Relaxed structures: amorphous B40Mo27W23Co10

A learned potential made each cell by melting and quenching, and DFT then relaxed it at 0 K.

A cell of the glass, with its volume free (40 B, 10 Co, 27 Mo and 23 W atoms), relaxed in r2SCAN:
100
Lattice="10.4266 0 0 0 10.4266 0 0 0 10.4266" pbc="T T T"
B 0.15 1.629 0.093
W 8.491 5.178 0.329
W 3.644 0.806 0.355
B 8.545 7.571 0.402
Mo 1.867 3.223 0.5
Mo 7.042 2.918 0.565
W 3.576 8.464 0.982
W 6.477 7.034 1.17
B 4.372 6.218 1.263
B 9.694 6.748 1.36
Mo 7.683 9.527 1.397
Mo 4.424 3.754 1.48
B 10.173 9.688 1.514
Co 5.796 1.119 1.596
B 6.548 4.805 1.609
Mo 1.173 7.836 1.714
W 9.672 2.747 1.791
B 7.885 1.287 1.898
Mo 0.523 5.127 1.888
Mo 1.341 0.739 1.957
B 3.274 1.985 2.216
B 5.532 9.063 2.169
B 4.78 7.323 2.673
Co 3.811 0.031 2.799
W 8.345 5.52 2.889
Mo 2.941 5.989 2.9
W 9.127 8.158 2.872
W 7.118 3.009 3.19
B 0.599 9.46 3.28
Mo 1.92 3.382 3.388
W 9.19 0.521 3.567
B 0.379 1.94 3.645
Mo 5.572 5.311 3.598
Mo 6.536 0.062 3.754
B 4.737 8.942 3.769
W 4.718 2.212 3.988
Mo 6.617 7.657 4.005
W 2.498 8.413 4.117
B 3.796 4.26 4.241
W 9.596 3.571 4.39
Mo 0.368 6.295 4.35
B 4.368 7.243 4.564
Mo 1.871 0.638 4.684
B 8.179 9.037 4.729
B 4.177 0.054 4.757
B 8.829 7.387 5.001
B 3.091 3.066 5.332
Mo 7.79 5.477 5.438
W 10.368 9.02 5.446
B 5.713 0.837 5.68
Mo 7.286 2.413 5.721
Mo 2.614 5.414 5.718
Co 7.969 0.054 5.948
Co 10.029 1.261 5.929
B 0.44 4.734 5.893
Mo 5.344 9.094 6.009
Co 1.32 2.956 6.12
B 1.569 7.535 6.051
B 3.133 9.647 6.051
W 5.066 3.868 6.212
B 3.37 7.772 6.162
W 5.335 6.49 6.592
Co 7.752 8.081 6.625
Mo 3.786 1.315 6.726
Mo 10.065 6.569 6.968
B 3.023 3.535 7.131
W 9.267 3.713 7.098
B 6.983 4.512 7.099
Co 1.546 10.253 7.159
B 8.611 1.41 7.571
B 0.953 8.356 7.657
B 3.707 5.132 7.802
Co 2.427 6.921 7.838
W 6.524 0.179 7.897
W 9.515 9.676 7.93
B 6.005 8.196 8.091
W 1.292 4.524 8.18
W 0.499 1.712 8.274
B 5.655 4.83 8.299
W 3.684 9.131 8.326
W 6.995 2.837 8.487
Mo 7.598 6.176 8.463
B 2.643 0.712 8.7
B 4.492 0.879 8.75
B 9.615 5.128 8.791
Mo 4.23 3.286 9.092
Co 7.721 8.536 9.227
Mo 4.769 6.626 9.419
Co 9.484 3.189 9.612
W 0.046 7.061 9.611
B 2.244 7.803 9.698
B 5.736 1.433 9.829
Mo 8.505 0.823 9.916
Mo 1.034 9.721 9.934
B 1.756 1.333 10.017
B 0.314 4.793 10.149
B 6.218 4.934 10.102
Mo 5.617 9.534 10.131
B 9.38 9.084 10.316
Mo 2.532 5.718 10.414

A cell of the glass, with its volume free (40 B, 10 Co, 27 Mo and 23 W atoms), relaxed in r2SCAN:
100
Lattice="10.4211 0 0 0 10.4211 0 0 0 10.4211" pbc="T T T"
Co 7.316 5.447 0.007
W 5.898 3.238 0.175
Co 0.807 8.613 0.251
B 1.942 3.696 0.511
B 2.884 6.58 0.507
W 7.433 0.445 0.577
W 0.102 0.655 0.765
B 9.065 9.359 1.123
Mo 2.726 10.109 1.139
Co 0.215 3.099 1.294
Mo 0.964 5.537 1.293
Mo 9.203 7.144 1.327
B 5.485 9.953 1.415
Co 4.765 1.434 1.507
W 3.866 4.764 1.516
W 4.416 7.912 1.474
B 1.982 7.866 1.639
B 7.38 2.508 1.691
B 8.989 1.973 1.899
Mo 8.729 4.399 2.106
W 6.336 6.128 2.147
W 2.411 2.39 2.272
B 8.884 0.195 2.401
B 2.685 6.43 2.386
W 7.174 8.666 2.585
Mo 0.273 9.215 2.773
W 5.905 3.524 2.922
B 1.723 0.463 3.006
W 6.634 0.775 3.151
B 2.134 4.77 3.202
Co 10.394 1.473 3.263
B 4.237 6.227 3.279
B 8.411 6.38 3.269
B 4.312 2.039 3.417
Mo 4.1 10.217 3.387
Co 0.389 3.825 3.549
B 5.26 7.705 3.615
W 0.487 6.541 3.673
B 7.409 5.063 3.809
B 8.98 7.94 3.775
W 2.831 8.002 3.909
Mo 8.14 2.728 4.201
Mo 3.884 4.099 4.508
B 1.852 9.971 4.474
W 8.906 10.174 4.658
Mo 2.422 1.69 4.827
Co 5.379 1.906 5.03
W 7.12 7.109 5.023
B 0.966 8.577 5.02
Mo 9.195 5.088 5.173
Mo 5.715 9.405 5.158
B 7.131 0.782 5.491
Mo 1.688 4.841 5.49
Mo 6.346 4.52 5.617
W 4.37 6.747 5.569
Co 9.643 7.666 5.648
W 10.397 2.342 5.656
B 6.841 2.427 6.288
Mo 3.201 9.723 6.32
B 8.325 3.373 6.361
Mo 0.283 9.932 6.697
B 5.065 2.883 6.816
Mo 1.821 7.384 6.85
B 1.915 1.071 6.905
B 10.284 6.151 6.892
Mo 7.912 9.194 6.866
W 5.677 0.629 7.234
Co 4.292 4.735 7.192
B 5.804 6.081 7.287
W 8.466 1.348 7.492
Mo 2.273 3.139 7.46
B 9.976 7.945 7.536
B 1.276 5.322 7.582
B 0.421 1.679 7.744
Mo 9.935 4.018 7.744
W 8.017 6.488 7.686
B 3.936 6.684 7.754
Mo 5.571 8.275 7.78
B 3.537 1.043 7.91
Mo 6.875 3.855 8.169
B 5.044 2.199 8.648
B 0.903 8.579 8.57
B 6.998 10.081 8.849
W 1.741 0.179 9.013
B 4.399 3.846 8.957
B 9.918 1.063 9.131
B 6.724 1.523 9.118
Mo 0.166 6.519 9.198
B 8.783 5.019 9.305
Mo 2.519 5.06 9.32
Mo 3.048 8.102 9.278
W 9.144 9.147 9.274
Co 0.788 2.66 9.5
Mo 5.058 5.956 9.655
Mo 4.76 10.361 9.683
B 8.491 6.895 9.758
W 3.237 2.221 10.033
W 8.574 2.808 10.098
B 10.249 4.37 10.142
Mo 6.698 8.152 10.267

A cell of the glass, with its volume free (40 B, 10 Co, 27 Mo and 23 W atoms), relaxed in r2SCAN:
100
Lattice="10.4384 0 0 0 10.4384 0 0 0 10.4384" pbc="T T T"
W 2.953 2.929 0.028
Mo 8.42 6.59 0.099
B 5.239 2.594 0.331
B 6.612 10.317 0.357
W 5.584 6.31 0.476
Mo 0.631 8.233 0.527
B 8.871 2.676 0.726
Co 3.183 7.343 0.804
B 10.356 5.845 0.977
B 2.844 9.302 1.09
Mo 8.801 9.895 1.31
W 4.441 0.81 1.421
Co 6.846 8.239 1.399
W 6.978 1.779 1.592
B 2.709 4.379 1.685
W 1.446 0.525 1.834
B 3.774 5.756 1.827
Mo 4.907 3.85 1.998
B 6.545 10.037 2.133
Mo 8.886 4.464 2.198
B 7.371 6.511 2.231
Co 1.371 6.029 2.298
W 0.891 3.379 2.373
B 6.769 4.882 2.389
Co 9.373 1.671 2.507
W 9.51 7.335 2.455
Mo 4.536 8.78 2.621
Co 1.814 8.444 2.681
B 3.139 7.001 2.879
B 5.414 1.91 3.323
W 3.042 2.18 3.443
Mo 5.387 6.442 3.438
B 4.615 0.344 3.722
Mo 10.207 9.672 3.655
B 0.642 1.482 3.778
W 3.088 4.976 3.932
Mo 7.406 8.478 3.934
Mo 7.334 0.554 4.049
B 0.659 5.134 4.082
B 0.648 7.217 4.124
W 7.039 3.304 4.217
B 4.851 3.429 4.188
W 2.455 10.227 4.297
Mo 8.075 5.829 4.35
B 9.391 1.114 4.475
W 9.765 3.307 4.668
Co 2.886 7.621 4.792
B 9.385 7.707 4.827
B 1.583 6.14 5.275
Mo 5.118 8.972 5.279
B 3.643 3.258 5.356
B 6.174 6.705 5.503
Mo 5.093 1.436 5.617
B 8.97 9.456 5.567
Co 5.016 4.847 5.674
B 4.425 6.785 5.772
Mo 1.607 3.812 5.892
Mo 0.499 0.857 6.011
B 2.807 1.72 5.969
B 8.287 4.188 6.063
W 10.074 5.776 6.234
W 0.663 8.353 6.218
B 6.927 5.283 6.267
Mo 8.253 1.689 6.475
Mo 7.852 7.528 6.721
Co 6.503 3.365 6.843
W 2.897 9.768 6.806
W 6.99 9.994 6.846
W 2.783 6.119 7.183
Mo 3.994 3.316 7.51
Co 9.365 9.753 7.541
B 4.934 10.281 7.459
B 3.849 1.142 7.607
W 9.952 3.234 7.701
W 5.104 8.027 7.908
B 0.939 9.994 8.026
Mo 1.794 1.867 8.058
W 5.522 5.414 8.15
B 10.157 0.955 8.218
B 2.043 4.175 8.245
W 8.19 5.202 8.263
B 7.654 2.981 8.373
B 10.404 5.311 8.585
Mo 10.128 7.538 8.579
Mo 2.33 8.214 8.838
B 6.883 6.912 8.881
Mo 5.621 1.518 8.956
B 3.544 4.834 9.145
W 7.56 8.904 9.284
W 8.228 1.11 9.405
B 0.965 3.571 9.443
B 3.816 6.605 9.375
B 4.917 3.81 9.631
B 9.749 9.732 9.619
Mo 2.61 0.182 9.774
Mo 1.686 5.659 9.987
Mo 4.813 9.036 10.208
Co 9.785 4.287 10.255
Mo 0.23 1.687 10.39
Mo 7.109 3.936 10.379

A cell of the glass, with its volume free (40 B, 10 Co, 27 Mo and 23 W atoms), relaxed in r2SCAN:
100
Lattice="10.4373 0 0 0 10.4373 0 0 0 10.4373" pbc="T T T"
Mo 4.203 6.627 -0.001
W 0.014 8.704 0.03
B 8.122 4.015 0.058
W 1.213 0.918 0.479
B 5.098 4.412 0.631
Mo 10.376 4.208 0.732
Mo 5.377 8.796 0.658
Mo 3.129 3.094 0.924
B 9.705 0.048 1.429
W 8.003 8.644 1.428
B 8.186 3.052 1.502
Mo 6.365 6.213 1.576
Mo 2.609 8.876 1.649
W 1.947 6.102 1.721
Mo 4.575 0.769 1.758
B 8.523 6.375 2.02
W 7.456 0.831 2.058
Co 4.047 5.123 2.268
B 4.148 7.18 2.259
B 1.784 1.611 2.435
W 0.008 7.627 2.381
B 0.868 0.004 2.498
Mo 6.17 3.532 2.501
W 9.899 2.038 2.664
B 6.178 8.122 2.794
B 4.633 8.963 2.843
B 7.621 5.222 3.098
B 3.217 2.015 3.242
B 8.275 3.547 3.228
Mo 1.653 3.683 3.254
Mo 9.842 5.211 3.356
B 7.252 9.496 3.419
B 3.844 3.602 3.51
B 5.95 0.284 3.701
B 1.321 9.19 3.681
Mo 9.544 9.841 3.791
Mo 8.074 7.348 4.027
Co 5.026 2.066 4.064
W 5.573 6.192 4.089
Mo 3.619 10.415 4.2
W 3.1 7.826 4.285
Co 1.317 1.229 4.422
B 5.052 4.066 4.631
Mo 7.504 1.849 4.748
B 0.663 4.924 5.029
Mo 2.951 5.358 5.027
W 0.566 7.224 4.998
W 5.864 8.82 5.02
Co 9.871 3.193 5.057
W 7.462 4.436 5.244
B 1.334 3.322 5.38
B 5.721 2.98 5.799
W 9.549 0.75 5.948
W 3.39 2.825 5.871
B 4.581 7.129 5.923
B 7.374 10.394 5.997
B 2.774 0.73 6.132
Co 9.295 5.811 6.149
Mo 1.286 9.52 6.085
Mo 5.268 0.908 6.399
Co 6.972 6.719 6.363
Mo 8.731 8.643 6.444
B 8.575 2.756 6.649
Mo 5.176 5.035 6.651
Co 1.129 1.9 6.821
Mo 3.874 9.235 6.855
Mo 0.964 4.618 7.147
B 6.514 9.484 7.232
B 3.123 4.618 7.411
W 2.795 6.876 7.372
Co 6.622 3.052 7.539
B 9.774 2.147 7.849
B 8.258 6.473 7.894
W 7.756 0.892 8.046
Mo 0.032 7.3 8.066
W 5.47 7.556 8.16
B 1.868 8.888 8.198
W 2.725 0.789 8.371
W 8.801 4.121 8.361
B 4.202 5.476 8.532
Mo 10.423 10.385 8.468
W 4.283 3.129 8.66
Mo 5.32 0.043 9.036
W 7.842 8.673 9.007
Co 0.935 2.75 9.115
B 0.117 5.21 9.136
W 6.375 5.043 9.216
B 3.655 8.774 9.205
Mo 2.271 4.959 9.59
Co 2.064 7.566 9.769
B 2.005 9.575 9.865
B 6.622 7.165 10.052
B 4.069 1.513 10.158
Mo 9.198 1.953 10.244
W 8.741 6.28 10.23
B 8.82 10.238 10.258
B 7.092 0.108 10.351
Mo 6.283 2.461 10.429
B 0.54 6.387 10.356
B 3.512 10.259 10.428

A cell of the glass, with its volume free (40 B, 10 Co, 27 Mo and 23 W atoms), relaxed in r2SCAN:
100
Lattice="10.4487 0 0 0 10.4487 0 0 0 10.4487" pbc="T T T"
Mo 6.042 0.926 0.036
W 3.143 1.493 0.119
B 4.482 9.669 0.316
W 8.804 9.707 0.616
Mo 9.948 3.366 0.726
B 0.48 8.771 0.839
B 8.381 1.51 1.021
Mo 0.778 0.667 1.134
Mo 6.947 3.359 1.052
Mo 9.608 6.733 1.185
W 2.099 6.901 1.44
Co 6.148 8.973 1.495
Co 6.925 6.242 1.571
Mo 2.059 4.04 1.825
Mo 4.747 4.742 1.807
B 8.442 4.86 1.904
B 4.396 1.896 1.988
B 7.967 8.108 1.986
Mo 3.541 9.777 2.152
B 9.011 0.532 2.447
W 6.673 0.738 2.57
B 0.449 2.594 2.563
Co 2.442 1.587 2.81
Mo 4.602 7.313 2.769
B 5.737 2.79 2.869
Mo 8.572 2.665 3.014
Mo 10.169 9.042 2.957
B 0.313 6.944 3.151
B 6.744 8.057 3.21
B 3.227 5.513 3.268
B 1.712 10.173 3.403
Mo 10.16 4.694 3.529
B 1.679 6.117 3.633
Co 2.058 8.188 3.589
B 5.543 9.292 3.551
B 1.46 2.993 3.935
Mo 6.938 4.777 3.88
W 8.552 7.089 3.978
B 8.375 0.528 4.097
Mo 4.572 0.8 4.114
W 3.959 3.388 4.064
B 4.813 5.599 4.071
W 0.156 1.037 4.151
B 3.916 8.86 4.317
Co 2.009 4.644 4.865
W 6.603 2.355 4.977
Co 6.84 10.091 5.001
B 8.765 3.589 5.079
Mo 3.329 6.842 5.292
Mo 5.963 7.522 5.282
B 8.935 5.341 5.379
Mo 2.317 1.532 5.558
W 0.504 6.661 5.598
Mo 9.608 9.252 5.569
Mo 1.758 9.348 5.764
B 7.196 5.834 5.926
W 5.094 4.829 6.148
W 8.683 1.479 6.21
W 0.375 3.36 6.152
W 4.302 9.739 6.314
B 2.904 3.64 6.391
B 0.321 0.681 6.525
B 7.704 9.175 6.48
W 4.552 2.187 6.693
W 8.573 7.102 7.071
B 6.876 2.571 7.203
W 8.189 4.197 7.194
W 2.021 5.358 7.473
Mo 6.484 0.572 7.643
Mo 3.768 7.419 7.776
B 3.154 0.769 7.886
B 10.254 1.661 7.949
B 3.849 3.958 7.863
B 10.162 5.672 7.873
W 6.243 8.531 7.89
B 2.662 9.446 7.873
Mo 0.805 7.938 8.021
Co 2.234 2.657 8.203
W 6.131 5.986 8.188
Mo 9.178 9.839 8.168
Co 1.218 0.331 8.493
Co 10.357 3.662 8.563
B 4.567 1.475 8.792
Mo 5.818 3.369 8.938
Co 4.369 9.928 8.892
W 8.324 1.966 9.181
B 9.537 6.877 9.183
B 7.4 9.966 9.384
B 0.619 1.992 9.563
B 2.513 6.794 9.551
Mo 8.301 4.979 9.735
W 3.534 4.826 9.847
B 0.208 9.506 9.768
Mo 0.745 5.563 9.96
W 7.545 7.586 9.982
B 5.947 9.216 9.976
B 1.648 3.394 10.093
Mo 2.357 8.984 10.089
B 5.937 5.333 10.345
W 4.639 7.314 10.439

A cell of the glass, with its volume free (40 B, 10 Co, 27 Mo and 23 W atoms), relaxed in r2SCAN:
100
Lattice="10.45 0 0 0 10.45 0 0 0 10.45" pbc="T T T"
W 3.38 4.237 0.139
B 8.163 9.268 0.243
B 9.949 8.836 0.591
Mo 3.38 9.657 0.62
W 9.586 0.605 0.767
W 5.808 6.022 0.773
B 7.12 4.093 1.116
B 1.387 0.452 1.182
B 6.946 8.125 1.205
W 5.488 2.765 1.377
W 6.642 0.075 1.468
W 3.006 1.916 1.514
B 9.778 2.997 1.508
Co 8.946 4.927 1.536
B 2.3 5.947 1.544
B 5.227 8.636 1.472
W 0.272 6.935 1.608
B 7.662 6.688 2.038
W 1.129 4.168 2.073
Co 0.803 9.272 2.178
W 3.392 7.701 2.421
Mo 7.982 2.342 2.492
Mo 8.734 8.814 2.468
B 2.338 10.337 2.649
Mo 3.844 4.847 2.76
B 8.969 0.457 2.948
Mo 0.533 1.661 2.964
W 4.559 10.356 3.145
B 6.036 1.582 3.226
W 6.589 4.971 3.295
Mo 6.224 8.032 3.371
B 2.488 3.029 3.466
B 0.126 7.972 3.661
Co 4.452 2.679 3.771
W 1.404 6.089 3.935
Mo 8.919 6.408 3.853
Mo 9.422 3.895 4.025
B 1.14 3.748 4.29
W 7.263 0.116 4.405
B 9.029 1.573 4.437
W 2.149 8.677 4.535
Mo 2.631 1.005 4.638
Mo 10.244 10.055 4.589
W 4.298 6.602 4.749
B 5.334 1.318 4.918
Mo 7.046 2.88 4.976
B 6.583 6.555 4.998
B 10.406 7.475 5.444
Mo 2.895 4.175 5.535
Mo 8.182 8.323 5.475
W 0.457 2.178 5.819
B 4.558 2.682 5.809
Mo 4.802 9.755 5.772
B 2.339 6.553 5.891
W 0.309 5.03 6.232
Mo 8.073 5.412 6.165
Mo 5.614 4.789 6.308
B 9.065 3.354 6.409
B 3.362 7.981 6.359
B 2.734 9.743 6.387
Co 8.834 0.318 6.605
B 10.125 8.842 6.576
B 6.928 9.939 6.689
W 6.018 7.71 6.928
Co 0.956 10.282 6.882
Mo 6.014 1.684 7.138
B 7.421 3.531 7.165
Co 1.347 7.69 7.211
Mo 3.076 1.348 7.288
B 1.675 3.264 7.42
Co 3.648 6.262 7.428
B 2.106 4.994 7.606
Mo 9.214 7.129 7.719
B 7.792 8.922 7.866
Mo 3.937 3.63 7.961
B 5.578 10.102 7.953
Mo 10.046 1.799 8.296
B 0.588 5.959 8.349
W 3.633 9.016 8.319
B 7.914 2.466 8.432
B 0.799 4.243 8.561
Mo 9.013 4.52 8.591
Co 6.721 6.127 8.71
B 4.888 7.092 8.805
W 9.85 9.424 8.861
Mo 7.546 0.42 9.126
B 4.674 5.435 9.166
W 6.231 3.704 9.327
Mo 1.706 0.467 9.419
B 1.676 8.66 9.359
B 2.847 2.343 9.521
B 0.562 7.355 9.539
W 4.736 1.191 9.688
Mo 5.984 8.707 9.741
Co 1.05 5.432 10.224
Mo 3.074 7.003 10.155
W 0.776 2.839 10.342
B 7.747 5.054 10.278
Co 8.394 2.792 10.424
Mo 8.622 7.084 10.39
